Relaxed structures from a DFT study of these cases:
- tetrakis(dimethylamido)hafnium adsorbed on a full inhibitor layer of acetylacetone (enol) (bound by Hacac + OH* → C5H7O2* + H2O; 2.0 per nm²) on amorphous TiO2 with 4.1 OH per nm²
- the reaction O-H* + Hf(NMe2)4 → O-Hf(NMe2)3* + HNMe2 (Hf(NMe2)4 = tetrakis(dimethylamido)hafnium) at a full inhibitor layer of acetylacetone (enol) (bound by Hacac + OH* → C5H7O2* + H2O; 2.0 per nm²) on amorphous TiO2 with 4.1 OH per nm²
- tetrakis(dimethylamido)hafnium adsorbed on a full inhibitor layer of acetylacetone (enol) (bound by Hacac + OH* → C5H7O2* + H2O; 2.0 per nm²), less one molecule per cell, on amorphous TiO2 with 4.1 OH per nm²
- the reaction O-H* + Hf(NMe2)4 → O-Hf(NMe2)3* + HNMe2 (Hf(NMe2)4 = tetrakis(dimethylamido)hafnium) at a full inhibitor layer of acetylacetone (enol) (bound by Hacac + OH* → C5H7O2* + H2O; 2.0 per nm²), less one molecule per cell, on amorphous TiO2 with 4.1 OH per nm²
- the reaction [C5H7O2]* + Hf(NMe2)4 → NMe2* + [C5H7O2]Hf(NMe2)3* (Hf(NMe2)4 = tetrakis(dimethylamido)hafnium) at a full inhibitor layer of acetylacetone (enol) (bound by Hacac + OH* → C5H7O2* + H2O; 2.0 per nm²), less one molecule per cell, on amorphous TiO2 with 4.1 OH per nm²

They can include metastable forms and reference structures, such as a clean host or a free molecule. Learned potentials proposed many of the starting structures, and made any amorphous part.

A slab (C16H35HfN3O77Ti36), relaxed in r2SCAN+rVV10 with the first 47 atoms held:
168
Lattice="13 0 0 -6.5 11.2583 0 0 0 30" pbc="T T F"
O 7.145 3.862 6
O -3.152 5.491 6.403
O 4.19 3.112 6.476
O 3.922 0.177 6.751
Ti 8.773 4.061 6.781
O -2.293 8.465 6.923
O 9.6 2.466 7.042
Ti 5.65 3.967 7.07
Ti -2.344 6.75 7.475
Ti 3.905 1.723 7.724
O 5.365 5.664 7.66
Ti -2.189 10.043 7.885
O -0.652 6.258 7.987
Ti 9.406 1.253 8.396
O 8.118 4.448 8.43
O 4.618 8.38 8.356
O 4.009 11.092 8.418
O 5.609 2.754 8.466
O 7.615 0.843 8.588
O 2.293 1.978 8.579
O -0.467 9.516 8.633
O -3.709 9.711 8.83
Ti 5.281 6.845 9.042
O 4.681 0.531 9.054
O -3.212 6.684 9.059
O 7.301 7.459 9.077
O 1.489 4.777 9.332
O 6.505 10.214 9.357
Ti 4.756 9.804 9.48
Ti 6.247 1.338 9.596
Ti 8.244 5.801 9.605
Ti 0.101 5.889 9.558
Ti -5.105 9.102 9.731
O 9.809 2.031 9.945
O 3.756 6.204 9.909
Ti 1.299 1.832 10.098
Ti 0.307 9.35 10.187
O 2.165 9.78 10.227
O -0.526 1.768 10.281
O 6.402 5.481 10.282
O 0.693 7.411 10.531
Ti 2.87 4.807 10.566
O -1.097 5.112 10.661
O 4.293 3.589 10.766
O 5.373 8.192 10.752
O -0.17 11.157 10.923
O 1.778 0.325 10.963
O 6.785 2.56 11.099
Ti 10.99 1.418 11.19
O 8.902 5.041 11.159
O -1.399 8.987 11.246
O 1.815 3.083 11.337
O 4.379 10.73 11.256
Ti 5.807 4.25 11.443
O -4.377 8.784 11.435
Ti -2.455 4.967 11.838
Ti 2.665 10.148 11.95
O 10.693 3.068 12.129
O 1.938 5.521 12.095
O 8.783 0.743 12.169
O 4.653 5.587 12.345
Ti 1.502 7.304 12.3
O 3.106 8.13 12.342
Ti -2.811 8.59 12.337
Ti 5.064 7.517 12.363
O 0.922 9.349 12.402
O -2.446 6.761 12.536
Ti -0.73 10.421 12.634
Ti 2.159 0.089 12.733
Ti 7.494 1.882 12.734
O -2.676 10.633 12.751
O 6.776 6.959 12.97
O 11.923 1.207 13.065
Ti 1.852 3.405 13.203
O 6.31 3.879 13.314
O 5.473 9.002 13.411
O 6.329 0.718 13.507
O 2.156 1.659 13.589
O -5.566 10.363 13.646
Ti -1.49 2.995 13.837
O -2.255 4.733 13.818
O 0.213 3.681 13.892
O 0.517 6.868 13.91
O -1.186 9.038 13.874
Ti 5.466 10.832 13.939
H 0.282 5.93 14.01
Ti 7.27 8.347 13.996
O 3.486 10.478 13.975
O -3.817 8.165 14.055
O 8.41 2.65 14.188
Ti 4.691 5.051 14.176
O 3.171 4.081 14.26
Ti -2.989 6.453 14.422
O 4.333 6.769 14.645
H 7.167 0.439 15.013
Ti 7.395 4.194 14.992
O 8.527 5.589 15.062
O 1.334 9.029 15.138
O 10.765 2.266 15.348
Ti -0.369 8.199 15.283
Ti 2.694 10.046 15.54
O 5.822 4.805 15.621
O -1.721 6.907 15.569
O 6.625 7.985 15.61
O 5.7 11.159 15.633
O 7.892 0.391 15.673
Ti 8.971 1.979 16.021
H 2.24 1.97 16.208
H 1.536 4.252 16.334
Ti 4.956 7.503 16.278
O 3.826 8.859 16.442
O 7.771 3.183 16.532
O -0.952 9.647 16.505
H -2.256 4.373 16.684
H -0.129 4.64 16.776
O 9.844 0.233 16.945
H 1.301 0.697 16.981
N 0.39 2.618 17.024
C 0.727 4.021 17.039
O 0.449 7.425 17.031
Hf 11.841 1.317 17.068
C 1.573 1.762 17.055
H 5.691 0.906 17.165
H 4.049 3.421 17.258
O 4.184 6.011 17.331
C -0.363 10.122 17.535
N 10.121 2.652 17.746
C 10.334 4.099 17.655
H 9.489 0.019 17.815
H 9.39 4.641 17.785
C 5.649 0.201 17.997
H 2.14 1.877 17.991
H 1.07 4.345 18.035
O 5.979 7.748 18.042
C 0.9 8.068 18.018
C 4.809 5.195 18.108
C 0.633 9.439 18.237
H 4.602 0.113 18.296
C 4.194 3.847 18.253
H -1.961 4.438 18.426
H 2.436 6.696 18.512
H 4.513 9.923 18.595
H 3.204 3.946 18.704
H 6.23 0.587 18.834
C 5.957 5.536 18.811
C 6.456 6.845 18.791
N 12.104 0.44 18.913
H 4.805 3.18 18.859
C 9.46 2.385 19.019
C 1.69 7.299 19.03
H 8.498 2.913 19.076
H 8.403 7.617 19.052
H 1.029 9.896 19.135
H 9.274 1.319 19.178
H 6.419 4.797 19.449
C 4.949 10.507 19.407
H 0.311 2.005 19.632
H 1.014 6.617 19.553
C 7.589 7.252 19.682
H 2.174 7.95 19.758
H 10.084 2.719 19.859
H 5.661 9.842 19.914
C -0.161 1.085 19.983
H 4.162 10.746 20.149
H 7.943 6.435 20.308
H 7.276 8.088 20.311
H 0.625 0.429 20.389
H 12.178 1.347 20.827

A slab (C10H18O77Ti36), relaxed in r2SCAN+rVV10 with the first 47 atoms held:
141
Lattice="13 0 0 -6.5 11.2583 0 0 0 27.5" pbc="T T F"
O 7.145 3.862 6
O -3.152 5.491 6.403
O 4.19 3.112 6.476
O 3.922 0.177 6.751
Ti 8.773 4.061 6.781
O -2.293 8.465 6.923
O 9.6 2.466 7.042
Ti 5.65 3.967 7.069
Ti -2.344 6.75 7.476
Ti 3.905 1.723 7.724
O 5.365 5.664 7.66
Ti -2.189 10.043 7.885
O -0.652 6.258 7.987
Ti 9.406 1.253 8.396
O 8.118 4.448 8.43
O 4.618 8.38 8.356
O 4.009 11.092 8.418
O 5.609 2.754 8.466
O 7.615 0.843 8.588
O 2.293 1.978 8.579
O -0.467 9.516 8.633
O -3.709 9.711 8.83
Ti 5.281 6.845 9.042
O 4.681 0.531 9.054
O -3.212 6.684 9.059
O 7.301 7.459 9.077
O 1.489 4.777 9.332
O 6.505 10.214 9.357
Ti 4.756 9.804 9.48
Ti 6.247 1.338 9.596
Ti 8.244 5.801 9.605
Ti 0.101 5.889 9.558
Ti -5.105 9.102 9.731
O 9.809 2.031 9.945
O 3.756 6.204 9.909
Ti 1.299 1.832 10.098
Ti 0.307 9.35 10.187
O 2.165 9.78 10.227
O -0.526 1.768 10.281
O 6.402 5.481 10.282
O 0.693 7.411 10.531
Ti 2.87 4.807 10.566
O -1.097 5.112 10.661
O 4.293 3.589 10.766
O 5.373 8.192 10.752
O -0.17 11.157 10.923
O 1.778 0.325 10.963
O 6.778 2.566 11.094
Ti 10.989 1.433 11.197
O 8.901 5.033 11.154
O -1.405 8.992 11.245
O 1.802 3.085 11.344
O 4.38 10.743 11.259
Ti 5.803 4.261 11.444
O -4.398 8.781 11.439
Ti -2.453 4.957 11.836
Ti 2.678 10.112 11.945
O 1.943 5.523 12.1
O 8.778 0.712 12.175
O 10.704 3.061 12.16
O 4.657 5.588 12.312
Ti 1.505 7.304 12.305
O 3.115 8.14 12.335
Ti -2.832 8.588 12.33
Ti 5.08 7.507 12.37
O 0.928 9.34 12.402
O -2.46 6.77 12.516
Ti -0.747 10.386 12.637
Ti 2.16 0.1 12.741
Ti 7.459 1.814 12.678
O -2.694 10.615 12.752
O 6.793 6.985 12.991
O 11.933 1.2 13.108
Ti 1.877 3.415 13.213
O 6.285 3.935 13.347
O 5.514 9.065 13.335
O 6.269 0.709 13.486
O 2.2 1.672 13.587
O -5.544 10.384 13.698
O -2.194 4.774 13.793
Ti -1.454 3.025 13.888
O 0.538 6.885 13.917
O -1.173 9.036 13.88
Ti 5.45 10.824 13.93
O 0.271 3.674 13.979
H 0.302 5.95 14.032
Ti 7.289 8.373 14.017
O 3.515 10.492 14.019
O 8.349 2.636 14.118
O -3.81 8.178 14.061
O 3.234 4.086 14.227
Ti 4.753 5.041 14.153
Ti -2.948 6.462 14.415
O 4.431 6.838 14.46
H 7.119 0.369 14.938
Ti 7.43 4.211 15.046
O 8.527 5.606 15.007
O 1.364 9.023 15.199
Ti -0.342 8.227 15.319
O 10.762 2.447 15.387
O 7.866 0.376 15.57
O -1.699 6.919 15.562
O 6.573 8.117 15.644
Ti 2.717 10.077 15.612
O 5.862 4.882 15.661
O 5.737 11.042 15.717
Ti 9.028 1.917 15.783
H 6.131 10.263 16.144
Ti 4.889 7.424 16.175
O 3.902 8.88 16.447
O 8.083 3.216 16.532
O -0.976 9.691 16.47
H 2.515 3.459 16.656
O 3.476 6.042 16.711
O 9.816 0.385 16.82
H 10.79 0.38 16.816
H 5.735 0.997 17.051
O 0.412 7.498 17.106
H 1.409 4.694 17.231
C 2.32 4.149 17.483
C -0.401 10.213 17.49
C 3.469 5.101 17.565
C 5.597 0.306 17.885
O 5.652 6.886 17.905
H 4.524 0.243 18.078
C 0.875 8.195 18.053
C 0.593 9.568 18.219
H 2.189 3.574 18.398
C 4.481 4.937 18.52
C 5.529 5.84 18.64
H 2.789 7.638 18.745
H 6.108 0.697 18.763
H 7.533 5.403 19.116
H 1.527 6.452 19.099
C 1.749 7.516 19.062
H 1.017 10.078 19.072
H 4.434 4.096 19.198
C 6.61 5.644 19.652
H 1.643 7.96 20.051
H 6.786 6.575 20.192
H 6.383 4.841 20.348

A slab (C18H42HfN4O77Ti36), relaxed in r2SCAN+rVV10 with the first 47 atoms held:
178
Lattice="13 0 0 -6.5 11.2583 0 0 0 30" pbc="T T F"
O 7.145 3.862 6
O -3.152 5.491 6.403
O 4.19 3.112 6.476
O 3.922 0.177 6.751
Ti 8.773 4.061 6.781
O -2.293 8.465 6.923
O 9.6 2.466 7.042
Ti 5.65 3.967 7.07
Ti -2.344 6.75 7.475
Ti 3.905 1.723 7.724
O 5.365 5.664 7.66
Ti -2.189 10.043 7.885
O -0.652 6.258 7.987
Ti 9.406 1.253 8.396
O 8.118 4.448 8.43
O 4.618 8.38 8.356
O 4.009 11.092 8.418
O 5.609 2.754 8.466
O 7.615 0.843 8.588
O 2.293 1.978 8.579
O -0.467 9.516 8.633
O -3.709 9.711 8.83
Ti 5.281 6.845 9.042
O 4.681 0.531 9.054
O -3.212 6.684 9.059
O 7.301 7.459 9.077
O 1.489 4.777 9.332
O 6.505 10.214 9.357
Ti 4.756 9.804 9.48
Ti 6.247 1.338 9.596
Ti 8.244 5.801 9.605
Ti 0.101 5.889 9.558
Ti -5.105 9.102 9.731
O 9.809 2.031 9.945
O 3.756 6.204 9.909
Ti 1.299 1.832 10.098
Ti 0.307 9.35 10.187
O 2.165 9.78 10.227
O -0.526 1.768 10.281
O 6.402 5.481 10.282
O 0.693 7.411 10.531
Ti 2.87 4.807 10.566
O -1.097 5.112 10.661
O 4.293 3.589 10.766
O 5.373 8.192 10.752
O -0.17 11.157 10.923
O 1.778 0.325 10.963
O 6.773 2.569 11.061
O 8.914 5.033 11.149
Ti 10.99 1.436 11.198
O -1.389 8.977 11.246
O 1.812 3.08 11.336
O 4.391 10.735 11.264
Ti 5.806 4.265 11.446
O -4.392 8.763 11.44
Ti -2.449 4.961 11.846
Ti 2.676 10.131 11.946
O 8.756 0.722 12.117
O 1.958 5.512 12.102
O 10.707 3.068 12.162
Ti 1.478 7.287 12.335
Ti -2.81 8.567 12.326
O 4.69 5.588 12.4
Ti 5.058 7.503 12.351
O 3.113 8.116 12.403
O 0.932 9.348 12.425
O -2.469 6.752 12.549
Ti -0.73 10.376 12.637
Ti 2.181 0.117 12.723
Ti 7.445 1.829 12.661
O -2.683 10.609 12.73
O 6.803 7.008 12.942
O 11.946 1.201 13.076
Ti 1.892 3.424 13.203
O 6.386 3.885 13.277
O 5.461 9.016 13.406
O 6.269 0.709 13.473
O 2.218 1.675 13.594
O -5.571 10.383 13.604
O -2.224 4.762 13.838
Ti -1.442 3.025 13.886
O 0.278 3.685 13.936
O 0.482 6.886 13.89
Ti 7.328 8.398 13.919
O -1.207 9.006 13.885
O 3.48 10.555 13.942
Ti 5.435 10.824 13.896
O 8.41 2.558 14.111
H 0.319 5.942 14.055
O -3.794 8.19 14.056
O 3.219 4.102 14.246
Ti 4.806 4.945 14.238
Ti -3.01 6.43 14.458
O 4.599 6.638 14.833
H 7.09 0.402 14.992
Ti 7.49 4.084 15.01
O 8.441 5.632 14.977
H -2.793 10.335 15.217
O 1.297 9.001 15.324
O 10.828 2.359 15.364
Ti -0.462 8.402 15.459
Ti 2.681 10.078 15.525
O 7.851 0.376 15.603
O 6.78 8.203 15.637
H 4.717 0.453 15.714
O 5.857 4.36 15.666
O 5.794 11.102 15.661
Ti 9.101 1.854 15.794
O -1.903 6.897 15.784
C -2.222 10.756 16.04
H 6.276 10.397 16.121
H 0.951 2.536 16.243
O 3.927 8.918 16.19
Ti 5.17 7.66 16.298
H 2.594 3.18 16.546
O 8.193 3.18 16.509
N -1.195 9.828 16.481
H -3.534 8.421 16.688
H 10.811 0.235 16.804
O 9.836 0.267 16.792
C 1.562 3.16 16.895
O -0.283 4.643 16.918
H -2.911 10.979 16.863
C 0.974 4.533 17.015
O 0.199 7.324 17.159
C 1.813 5.611 17.38
O 5.041 6.167 17.53
H 2.845 5.391 17.609
C 1.369 6.901 17.584
H 6.154 0.024 17.74
C -3.841 8.382 17.73
H 8.134 7.993 17.762
C -0.673 10.235 17.771
H 1.544 2.706 17.893
H -1.429 2.916 17.88
Hf -1.604 6.136 17.903
H 2.18 8.863 17.922
O 5.708 8.63 18.078
H -3.885 9.419 18.107
H 0.17 9.619 18.069
H 9.89 2.41 18.157
H 5.845 3.869 18.325
N 10.243 4.478 18.358
C 2.187 7.869 18.363
C 10.68 3.109 18.476
H 3.214 7.536 18.484
N -2.949 7.572 18.526
H -1.453 10.138 18.54
C 5.415 5.892 18.733
H 8.298 3.813 18.815
H 8.498 5.568 18.825
H 4.286 4.132 19.091
C 5.333 4.448 19.098
C 8.984 4.626 19.076
C 5.931 8.22 19.252
H 1.734 7.955 19.353
H 10.885 2.832 19.525
C 5.836 6.864 19.624
H -0.243 4.065 19.667
N -0.53 6.148 19.693
C -3.35 7.686 19.915
H 7.209 9.776 19.911
H 8.578 7.468 20.035
H 5.766 4.246 20.075
H -0.529 8.213 20.07
H 9.13 4.597 20.17
C -0.083 4.925 20.318
H -3.188 8.708 20.3
C 6.313 9.259 20.26
H 5.514 10.001 20.32
H -2.804 6.989 20.549
H 0.995 4.966 20.551
H 6.1 6.573 20.631
C -0.278 7.27 20.561
H 0.774 7.313 20.891
H 6.498 8.837 21.245
H -0.607 4.724 21.268
H -0.874 7.214 21.488
